Relaxed surfaces of Ga2Ni7O10 (P1)

Miller indices refer to the conventional cell with roughly a = 7.8 Å, b = 7.8 Å, c = 12.1 Å, alpha = 100.6°, beta = 92.6°, gamma = 85.9°. A slab's termination, or an adsorbate's site, needn't be the most stable one. Unless it was free, the lattice is the bulk crystal's, which may come from another functional.

A (11-1) slab (16 Ga, 56 Ni and 80 O atoms), relaxed in r2SCAN+U with the first 59 atoms held:
152
Lattice="10.6399 0 0 4.0508 12.5188 0 0 0 24.7607" pbc="T T F"
Ga 3.665 0.246 10.355
O 4.485 4.778 10.415
Ga 5.699 6.467 10.41
O 6.605 11.202 10.458
Ga 3.315 3.101 10.642
O 4.082 7.528 10.837
O 2.179 1.437 10.864
Ni 2.845 5.946 10.936
Ni 4.88 12.293 10.867
O 1.683 4.24 11.03
O 3.519 10.692 10.98
Ni 11.057 2.553 11.126
Ni 13.108 8.898 11.164
O 11.827 7.222 11.321
O 9.762 0.953 11.417
Ga 12.681 11.838 11.384
Ni 10.628 5.508 11.451
O 9.351 3.784 11.573
O 11.462 10.154 11.597
Ni 10.195 8.447 11.717
O 7.134 0.453 11.792
Ga 8.138 2.172 11.755
O 9.001 6.737 11.844
Ni 9.761 11.385 11.974
O 6.634 3.357 12.12
Ni 7.717 5.066 12.073
O 8.563 9.658 12.112
Ni 7.328 8.035 12.248
O 6.105 6.432 12.343
O 8.071 12.473 12.418
Ni 6.861 10.837 12.482
O 3.648 2.991 12.573
Ga 4.491 7.508 12.792
O 5.649 9.137 12.792
Ni 2.512 1.305 12.856
O 5.273 12.094 12.923
O 3.214 5.994 12.983
Ni 4.08 10.42 13.032
Ni 2.105 4.189 13.131
O 0.849 2.519 13.213
O 2.905 8.727 13.172
Ni 10.268 0.815 13.362
Ga 5.313 3.114 13.419
Ni 12.234 7.092 13.364
O 13.041 11.637 13.426
O 11.056 5.388 13.459
Ni 9.793 3.725 13.589
O 8.661 1.984 13.719
Ni 11.794 10.039 13.67
O 10.628 8.348 13.844
Ni 7.343 0.393 13.894
Ni 9.397 6.649 13.869
O 10.093 11.285 13.937
O 8.254 5.026 14.107
Ni 8.978 9.565 14.189
O 5.685 1.507 14.314
O 7.747 7.868 14.307
Ni 6.542 6.094 14.392
Ga 8.583 12.48 14.368
O 13.118 10.696 7.069
O 8.776 1.25 7.217
O 10.735 7.444 7.231
Ni 11.966 9.195 7.185
Ni 11.764 12.083 7.421
O 8.58 4.435 7.49
Ga 9.572 6.008 7.529
O 10.444 10.379 7.556
Ni 7.333 2.474 7.706
Ni 9.232 8.782 7.711
O 6.105 0.813 7.801
O 8.044 7.1 7.813
O 5.754 3.692 8.046
Ni 6.871 5.387 7.965
Ni 8.94 11.642 7.954
O 7.664 9.962 8.1
Ni 4.426 1.993 8.17
Ni 6.414 8.379 8.319
O 3.373 0.259 8.393
Ga 10.094 1.285 8.396
O 4.782 9.52 8.439
Ni 4.101 4.92 8.462
O 5.306 6.612 8.466
Ni 6.112 11.208 8.486
O 2.982 3.319 8.708
Ni 3.708 7.814 8.824
Ga 13.924 10.664 8.774
O 4.395 12.278 8.848
O 2.467 6.111 8.887
Ni 11.978 4.368 8.995
O 12.683 8.98 9.108
O 10.634 2.831 9.155
Ni 11.47 7.301 9.24
O 10.261 5.622 9.321
O 12.213 11.822 9.448
Ni 8.985 3.966 9.491
Ni 10.966 10.239 9.566
O 9.775 8.56 9.694
Ni 6.556 0.673 9.798
O 7.728 2.378 9.784
Ni 8.546 6.913 9.876
O 7.277 5.264 10.014
O 9.335 11.527 9.988
Ni 6.081 3.525 10.14
Ni 8.071 9.808 10.113
O 4.806 1.845 10.153
O 6.942 8.02 10.229
O 5.325 4.505 14.607
O 7.389 10.817 14.567
Ni 6.128 9.061 14.738
O 2.841 1.02 14.822
O 4.888 7.35 14.765
Ni 3.67 5.639 14.941
Ni 5.689 11.928 14.959
O 4.473 10.32 15.099
O 2.331 4.076 15.182
Ni 1.204 2.394 15.273
Ni 3.264 8.607 15.255
O 12.549 7.02 15.425
O 10.539 0.786 15.497
O 12.326 9.822 15.645
Ni 13.384 11.582 15.639
Ga 8.853 2.024 15.666
O 10.028 3.539 15.651
Ni 11.419 5.291 15.745
O 7.83 0.499 15.905
Ga 8.508 4.821 15.99
O 9.691 6.364 15.981
Ga 11.027 8.394 16.09
O 9.336 9.24 16.177
Ni 6.128 1.498 16.295
Ni 8.152 7.666 16.318
O 7.503 3.204 16.436
O 6.974 5.944 16.448
O 8.842 12.468 16.376
Ni 5.71 4.258 16.546
Ni 7.88 10.603 16.569
Ga 3.315 1.064 16.713
O 6.583 8.911 16.732
Ni 5.344 7.201 16.822
O 4.165 5.502 16.944
O 4.394 2.683 17.018
O 6.27 11.837 16.987
Ga 2.86 3.884 17.071
Ni 5.003 10.111 17.096
O 1.8 2.041 17.224
O 3.827 8.432 17.238
Ni 0.584 0.384 17.371
Ni 2.483 6.793 17.433
O 14.113 11.324 17.539
O 12.21 5.064 17.603
Ni 12.946 9.702 17.636
O 11.755 8.217 17.788

A (11-1) slab (16 Ga, 56 Ni and 80 O atoms), relaxed in r2SCAN+U with the first 55 atoms held:
152
Lattice="10.6399 0 0 4.0508 12.5188 0 0 0 24.7449" pbc="T T F"
Ga 8.63 4.828 10.487
Ni 6.145 1.502 10.712
O 7.494 3.165 10.709
O 9.397 9.255 10.682
Ni 8.16 7.673 10.781
O 8.834 12.419 10.825
O 6.998 5.967 10.876
Ni 5.732 4.28 10.971
Ni 7.783 10.625 11.009
Ga 3.305 1.047 11.23
O 6.502 8.949 11.166
O 4.437 2.68 11.262
Ni 5.303 7.235 11.296
O 4.026 5.511 11.418
O 6.137 11.882 11.442
O 1.809 2.18 11.637
Ga 2.813 3.899 11.6
Ni 4.87 10.174 11.562
O 3.676 8.464 11.69
Ni 0.385 0.594 11.819
Ni 2.392 6.793 11.918
O 11.949 5.084 11.965
O 13.877 11.386 11.957
Ni 12.643 9.762 12.093
O 11.419 8.16 12.188
Ni 8.125 0.045 12.327
O 9.335 1.682 12.263
O 8.963 4.719 12.418
Ga 9.806 9.235 12.637
O 10.964 10.864 12.638
Ni 7.827 3.033 12.702
O 6.537 1.303 12.768
O 8.529 7.721 12.828
Ni 9.395 12.148 12.878
Ni 7.42 5.917 12.976
O 8.22 10.454 13.018
O 6.164 4.246 13.059
Ni 4.943 2.542 13.207
Ni 6.909 8.819 13.209
O 3.665 0.846 13.271
Ga 10.628 4.841 13.264
O 5.731 7.116 13.304
Ni 4.468 5.452 13.434
Ni 6.469 11.767 13.515
O 3.336 3.712 13.564
Ni 2.018 2.12 13.739
Ni 4.072 8.377 13.714
O 5.303 10.076 13.689
O 0.717 0.493 13.782
O 2.929 6.754 13.953
Ni 3.653 11.293 14.034
Ga 9.847 1.688 14.213
O 11 3.234 14.159
Ni 11.856 7.822 14.237
O 13.062 9.596 14.152
O 3.406 2.877 7.056
O 5.347 9.003 7.055
Ni 2.227 1.323 7.308
O 3.189 6.093 7.365
Ga 4.187 7.658 7.368
O 5.153 12.234 7.387
Ni 2.003 4.221 7.545
Ni 4.053 10.496 7.482
O 11.389 2.592 7.675
O 13.326 8.807 7.673
Ni 10.185 0.829 7.796
Ni 12.151 7.114 7.825
O 11.041 5.415 7.903
O 13.009 11.657 7.935
Ni 9.713 3.736 8.018
Ni 11.756 10.084 8.146
O 8.667 1.978 8.229
O 10.062 11.281 8.194
Ni 7.385 0.394 8.307
Ga 4.683 2.962 8.298
Ni 9.402 6.656 8.321
O 10.603 8.349 8.311
O 8.281 5.054 8.568
Ni 8.989 9.527 8.633
O 5.631 1.434 8.664
O 7.775 7.835 8.74
Ni 6.627 6.099 8.848
Ga 8.66 12.304 8.915
O 5.279 4.515 8.998
Ni 6.146 9.045 8.963
O 7.448 10.783 8.998
O 2.944 0.979 9.204
O 4.919 7.316 9.196
Ni 5.691 11.919 9.315
Ni 3.648 5.681 9.359
O 4.469 10.291 9.512
O 2.399 4.072 9.627
Ni 1.188 2.418 9.667
Ni 3.228 8.644 9.708
O 10.595 0.754 9.841
O 12.584 6.986 9.868
Ni 13.401 11.524 9.941
O 10.109 3.573 9.998
Ni 11.396 5.254 9.989
O 12.253 9.75 10.074
Ga 8.965 1.967 10.171
O 7.825 0.4 10.31
O 9.824 6.516 10.279
Ga 11.004 8.19 10.266
O 8.648 0.028 14.424
O 10.643 6.234 14.454
O 10.208 9.086 14.615
Ni 11.445 10.793 14.581
O 8.179 2.748 14.667
Ni 6.946 1.157 14.823
Ni 8.99 7.366 14.78
O 7.669 5.8 15.012
O 9.774 12.042 14.954
Ni 6.544 4.12 15.083
Ni 8.571 10.313 15.093
Ni 4.066 0.72 15.347
O 5.283 2.442 15.257
O 7.247 8.723 15.255
O 4.733 5.324 15.477
O 6.98 11.516 15.478
Ni 6.1 6.996 15.569
O 2.488 2.199 15.825
Ga 3.187 6.552 15.815
O 4.39 8.147 15.799
Ga 3.676 3.771 15.886
Ga 5.636 10.021 15.879
O 3.992 10.982 16.025
Ni 11.41 3.319 16.116
O 10.109 1.684 16.242
Ni 13.449 9.413 16.164
O 2.16 4.959 16.273
O 12.308 7.696 16.293
Ni 11.041 6.02 16.398
Ni 13.165 12.344 16.423
Ga 8.639 2.79 16.558
O 11.869 10.665 16.584
Ni 10.655 8.94 16.667
O 9.76 4.421 16.848
O 9.487 7.248 16.792
O 7.457 1.072 16.865
Ga 8.186 5.603 16.9
Ni 10.288 11.864 16.949
O 7.188 3.842 17.034
O 9.142 10.181 17.089
Ni 5.85 2.317 17.251
Ni 7.795 8.487 17.26
O 4.525 0.466 17.382
O 6.894 6.782 17.432
Ni 7.531 11.3 17.442
Ni 3.142 1.749 17.619
O 6.361 9.849 17.591
O 4.203 3.271 17.653

A (101) slab (16 Ga, 56 Ni and 80 O atoms, net moment 0.5 μB), relaxed in r2SCAN+U with the first 54 atoms held:
152
Lattice="7.7907 0 0 -2.7834 14.4482 0 0 0 26.66" pbc="T T F"
O 4.474 11.323 10.976
Ga -0.072 1.578 11.31
Ga -1.698 10.148 11.364
Ni -2.267 13.044 11.406
O -0.644 11.835 11.609
O 1.552 0.332 11.696
O 1.085 3.119 11.796
O 0.536 6.093 11.751
O -0.082 9.1 11.801
Ni 2.121 4.906 12.041
Ni 1.569 7.789 12.047
Ni 2.754 2.036 12.104
Ni 1.041 10.737 12.163
Ni 0.441 13.554 12.161
O 3.292 6.617 12.437
O 3.862 3.772 12.519
O 2.725 9.527 12.545
O 2.149 12.418 12.518
O 4.382 0.858 12.616
Ni 5.515 2.606 12.934
Ni 5.032 5.461 12.914
Ni 4.397 8.297 12.909
Ni 3.859 11.245 12.961
Ni 3.253 14.154 12.967
O 7.233 1.469 13.165
O 5.522 9.929 13.247
O 4.825 13.013 13.413
O 6.65 4.198 13.467
O 6.085 7.219 13.469
Ni -0.115 5.956 13.644
Ga -0.632 8.878 13.701
Ni 1.036 0.217 13.765
Ga 0.483 3.058 13.763
O 2.166 1.936 14.032
O 1.541 4.75 14.106
O 0.984 7.699 14.09
O 0.52 10.446 14.156
O 0.004 13.665 14.188
Ni 3.234 3.649 14.535
Ni 2.709 6.507 14.512
Ni 2.172 9.389 14.53
Ni 1.507 12.277 14.515
Ga 3.819 0.786 14.587
O 4.374 5.365 14.903
O 3.315 11.177 14.944
O 2.651 13.913 14.921
O 4.79 2.435 14.958
O 3.817 8.231 14.955
Ni 4.953 9.979 15.311
Ga 4.36 12.924 15.329
Ni 6.058 4.108 15.381
Ni 5.489 7.051 15.364
O -0.026 3.006 15.644
O -1.178 8.805 15.661
O -0.411 3.17 6.907
O -1.405 8.605 6.949
O -1.927 11.797 6.921
O 1.399 6.468 7.246
Ni 0.7 4.597 7.312
Ni -0.572 10.367 7.307
Ga 0.024 7.617 7.447
Ga -0.896 13.182 7.442
O 2.801 0.331 7.685
O 2.43 3.74 7.769
O 1.108 9.228 7.815
O 0.643 12.076 7.765
Ni 3.765 2.194 8.093
Ni 2.661 7.984 8.118
Ni 2.252 10.893 8.172
Ni 1.718 13.791 8.17
Ga 3.603 5.042 8.319
O 5.546 1.104 8.524
Ga 6.675 2.854 8.548
O 4.959 3.749 8.545
O 4.186 6.779 8.519
O 3.83 9.717 8.506
O 3.309 12.652 8.585
Ni 4.959 11.442 8.723
Ni 5.496 8.502 8.77
Ni 4.354 14.365 8.962
O -0.05 4.43 9.25
O -0.604 7.401 9.258
O -1.739 13.227 9.251
O 0.389 1.648 9.433
O -1.179 10.238 9.407
Ni 2.147 0.462 9.673
Ni 1.618 3.404 9.703
Ni -0.018 11.953 9.731
Ni 0.523 9.03 9.79
O 3.247 2.122 10.085
O 2.94 5.022 10.155
O 2.295 7.933 10.154
O 1.627 10.81 10.151
O 1.053 13.701 10.157
Ga -0.598 5.862 10.306
Ni 4.941 0.959 10.499
Ga 3.906 6.785 10.501
Ni 3.302 9.653 10.492
Ni 2.747 12.514 10.537
Ni 4.558 3.817 10.562
O 5.445 5.631 10.941
O 4.904 8.502 10.888
O 6.048 2.528 10.962
O 3.887 14.254 10.968
O 0.442 0.022 15.731
O -0.689 5.848 15.936
O -1.889 11.717 15.965
Ni 0.464 7.568 16.124
Ni -0.115 10.532 16.087
Ni -0.659 13.396 16.142
Ni 1.027 4.657 16.17
O 2.145 6.441 16.513
O 1.036 12.196 16.537
O 3.439 0.662 16.554
O 2.811 3.571 16.579
O 1.576 9.286 16.552
Ga -0.032 1.514 16.758
Ga 4.377 2.404 16.884
Ni 3.799 5.277 16.914
Ni 3.259 8.131 16.926
Ni 2.684 10.983 16.899
Ni 2.225 13.904 16.923
O 5.399 4.078 17.334
O 4.41 9.802 17.34
O 3.79 12.643 17.288
O 5.978 1.26 17.395
O 4.983 6.988 17.389
Ni 6.088 8.687 17.701
Ga 6.68 5.693 17.934
Ga -2.24 11.691 17.914
O -0.098 7.496 18.123
O -0.666 10.391 18.091
O 1.043 1.726 18.231
O 0.52 4.758 18.15
O -1.049 13.18 18.165
Ni 2.529 0.521 18.382
Ni 1.986 3.424 18.427
Ni 1.592 6.357 18.515
Ni 0.989 9.187 18.498
Ni 0.504 12.06 18.51
O 3.835 2.27 18.856
O 3.125 5.117 18.932
O 2.041 10.851 18.917
O 2.739 8.039 18.981
O 1.677 13.751 19.019
Ni 5.253 1.003 19.14
Ni 4.754 4.036 19.231
Ni 3.713 9.759 19.232
Ni 3.183 12.486 19.22
Ni 4.262 6.76 19.261
O 5.773 5.608 19.592
O 4.693 11.387 19.566

A (011) slab (16 Ga, 56 Ni and 80 O atoms), relaxed in r2SCAN+U with the first 55 atoms held:
152
Lattice="7.7976 0 0 1.0561 15.5619 0 0 0 25.9339" pbc="T T F"
Ni 4.963 11.379 10.786
O 6.236 2.329 10.977
O 6.704 10.093 11.006
O 1.665 0.02 11.199
Ga 7.827 1.134 11.157
Ga 8.331 8.852 11.165
Ni 3.798 6.452 11.359
O 2.167 7.775 11.406
O 5.548 5.207 11.488
Ni 4.355 14.219 11.451
O 6.059 12.977 11.629
Ni 7.296 3.999 11.713
Ni 7.755 11.689 11.739
O 1.662 10.535 11.767
O 1.09 2.602 11.945
Ga 2.742 1.495 12.007
Ni 3.296 9.306 12.097
O 4.361 0.27 12.174
O 4.95 8.032 12.209
Ni 6.636 6.761 12.303
O 1.075 13.181 12.445
Ni 7.249 14.55 12.356
Ni 2.143 4.342 12.553
O 0.538 5.598 12.602
O 3.837 3.065 12.707
O 4.399 10.958 12.666
Ga 2.672 12.04 12.651
Ni 5.544 1.864 12.903
O 7.774 8.297 12.948
O 7.151 0.669 12.986
Ni 6.06 9.606 12.953
O 3.242 5.976 13.339
Ga 1.604 7.169 13.257
O 3.907 13.52 13.366
Ni 4.973 4.696 13.494
Ga 5.451 12.405 13.544
O 6.63 3.455 13.65
O 7.008 11.291 13.704
Ni 0.543 2.157 13.836
O 2.313 1.065 13.911
O 2.697 8.646 13.946
Ni 4.892 15.28 14.095
Ni 4.404 7.57 14.175
O 6.582 14.022 14.212
O 6.051 6.275 14.253
Ni 7.749 5.01 14.42
Ni 8.316 12.791 14.414
O 2.189 11.622 14.472
O 1.654 3.792 14.569
Ni 3.329 2.592 14.702
O 5.019 1.311 14.852
O 5.681 9.115 14.882
Ni 6.713 0.059 14.954
Ni 7.268 7.894 14.99
O 1.019 6.568 15.135
O 7.521 3.075 7.033
Ni 6.463 4.565 7.14
O 3.555 8.633 7.406
O 2.792 1.198 7.469
Ga 1.342 2.429 7.629
O 6.392 6.397 7.623
Ni 5.622 15.367 7.649
O 7.213 14.108 7.731
Ga 4.998 7.641 7.761
Ni 1.111 12.88 7.92
O 2.697 11.68 8.024
O 2.388 3.842 8.069
Ni 4.28 10.339 8.107
Ni 3.965 2.645 8.299
O 6.151 9.065 8.285
O 5.555 1.289 8.37
Ni 7.224 0.003 8.466
O 1.574 6.704 8.539
Ni 7.789 7.779 8.478
O 2.157 14.364 8.664
O 5.291 4.141 8.757
Ni 3.793 13.097 8.776
O 5.462 11.837 8.887
Ni 6.784 2.823 9.013
Ni 7.13 10.612 9.059
O 0.524 1.525 9.165
Ni 2.693 8.144 9.228
Ni 2.253 0.411 9.284
Ga 1.687 5.068 9.291
O 0.966 9.358 9.342
O 4.94 14.683 9.407
O 4.548 6.941 9.502
Ni 6.583 13.433 9.539
Ga 6.145 5.725 9.645
O 8.227 12.222 9.702
O 7.706 4.547 9.771
Ni 2.145 10.982 9.84
O 3.835 9.775 10.05
O 3.436 1.929 10.195
Ni 5.035 0.745 10.262
Ni 5.491 8.583 10.284
O 7.089 7.35 10.365
O 7.805 15.15 10.445
Ni 1.618 13.858 10.587
O 2.821 4.847 10.74
Ni 4.398 3.626 10.765
O 3.259 12.635 10.761
Ga 2.165 9.905 15.224
O 1.59 14.34 15.213
Ni 2.71 5.445 15.279
Ni 3.29 13.138 15.329
O 4.421 4.165 15.424
O 5.1 11.994 15.432
Ni 6.1 2.907 15.596
Ga 6.638 10.683 15.564
O 7.802 1.678 15.73
O 8.211 9.536 15.737
Ni 1.65 0.394 15.763
O 3.933 6.934 16.038
O 4.393 14.814 16.051
Ni 5.548 5.751 16.18
Ni 6.083 13.573 16.314
O 7.252 4.549 16.422
Ni 1.091 3.302 16.533
O 7.736 12.395 16.451
O 2.765 2.094 16.701
O 3.258 9.874 16.732
Ni 4.878 8.649 16.765
Ni 4.463 0.803 16.936
O 7.295 15.091 16.908
O 6.712 7.336 16.962
Ga 1.154 13.821 16.991
O 2.177 5.02 17.236
Ni 3.891 3.683 17.345
Ni 4.333 11.47 17.291
O 2.768 12.842 17.302
Ga 0.488 6.106 17.365
O 6.069 10.21 17.35
O 5.566 2.467 17.518
Ni 7.156 1.135 17.62
Ni 7.743 8.97 17.63
O 2.035 15.426 17.744
Ga 3.246 6.594 17.796
O 1.59 7.555 17.957
Ni 3.98 14.223 18.046
O 4.775 5.266 18.087
O 5.493 12.83 18.113
Ni 6.646 3.966 18.315
Ni 7.139 11.613 18.259
Ga 2.014 1.351 18.387
O 0.589 2.53 18.409
Ni 2.397 9.322 18.407
O 4.25 7.954 18.615
O 3.526 0.436 18.746
O 0.76 10.304 18.714
Ni 5.872 6.779 18.778
O 7.399 5.617 18.955
